Relaxed structures from a DFT study of one Pt atom on free-standing monolayer 1H-NbS2 with two S vacancies, one in each face and as close as they can be

They can include metastable forms and reference structures, such as a clean host or a free molecule. Learned potentials proposed many of the starting structures, and made any amorphous part.

A slab (Nb16PtS30), relaxed in rev-vdW-DF2:
47
Lattice="13.3287 0 0 -6.6643 11.543 0 0 0 17" pbc="T T F"
S -1.648 2.904 6.892
S 1.64 2.888 6.915
S 4.995 2.887 6.921
S 8.305 2.893 6.918
S 6.656 5.758 6.918
S -4.978 8.669 6.899
S 4.968 8.662 6.898
S -3.349 11.516 6.915
S 3.32 11.511 6.89
S -3.332 5.775 6.974
S -0.006 5.756 6.97
S 3.314 5.772 6.978
S -1.683 8.661 6.971
S 1.668 8.659 6.967
S -0.012 11.531 6.976
Nb 11.426 1.093 8.444
Nb 4.989 1.006 8.504
Nb 8.334 1.01 8.495
Nb 1.878 1.083 8.49
Nb 3.368 3.82 8.509
Nb 9.95 3.809 8.494
Nb -0.002 3.851 8.535
Nb 6.644 3.85 8.5
Nb -1.649 6.739 8.538
Nb 1.64 6.743 8.541
Nb 5.035 6.707 8.503
Nb 8.28 6.71 8.498
Nb 6.661 9.352 8.459
Nb -3.325 9.608 8.538
Nb -0.001 9.59 8.538
Nb 3.323 9.61 8.529
Pt 6.64 11.532 9.742
S 3.338 0.002 10.104
S 6.661 0.014 10.054
S 9.984 0.003 10.084
S 1.667 2.892 10.103
S 5.006 2.89 10.088
S 8.305 2.894 10.075
S 11.647 2.884 10.086
S -0.008 5.749 10.11
S 3.338 5.764 10.06
S 6.659 5.753 10.084
S 9.975 5.759 10.051
S 4.991 8.646 10.091
S 8.32 8.643 10.094
S -1.687 8.663 10.11
S 1.679 8.667 10.109

A slab (Nb16S30), relaxed in rev-vdW-DF2:
46
Lattice="13.3287 0 0 -6.6643 11.543 0 0 0 17" pbc="T T F"
S 3.215 0.009 6.945
S 1.607 2.796 6.95
S 11.641 2.797 6.916
S 4.936 2.857 6.942
S -0.031 5.732 6.926
S 9.95 5.748 6.933
S 3.288 5.751 6.92
S 6.618 5.769 6.943
S 1.644 8.635 6.925
S 5.005 8.683 6.946
S 8.227 8.685 6.942
S -0.044 11.527 6.933
S 3.359 11.538 6.915
S 8.296 2.86 6.961
S -1.719 8.643 6.952
Nb 1.607 0.926 8.504
Nb 4.984 0.937 8.5
Nb 8.305 0.911 8.5
Nb 11.569 0.97 8.5
Nb -0.061 3.814 8.501
Nb 6.614 3.829 8.499
Nb 9.988 3.825 8.5
Nb 3.294 3.858 8.5
Nb -1.687 6.681 8.5
Nb 1.63 6.71 8.5
Nb 4.93 6.693 8.499
Nb 8.304 6.691 8.499
Nb -3.393 9.608 8.5
Nb -0.003 9.595 8.5
Nb 3.29 9.62 8.499
Nb 6.626 9.617 8.497
S 8.295 2.86 10.038
S -1.719 8.643 10.048
S 3.217 0.009 10.057
S 1.608 2.798 10.053
S 11.641 2.797 10.085
S 4.937 2.858 10.058
S -0.031 5.733 10.074
S 9.949 5.748 10.066
S 3.288 5.752 10.08
S 6.618 5.77 10.056
S 1.645 8.635 10.074
S 5.007 8.684 10.05
S 8.225 8.685 10.055
S -0.043 11.526 10.067
S 3.358 11.538 10.083
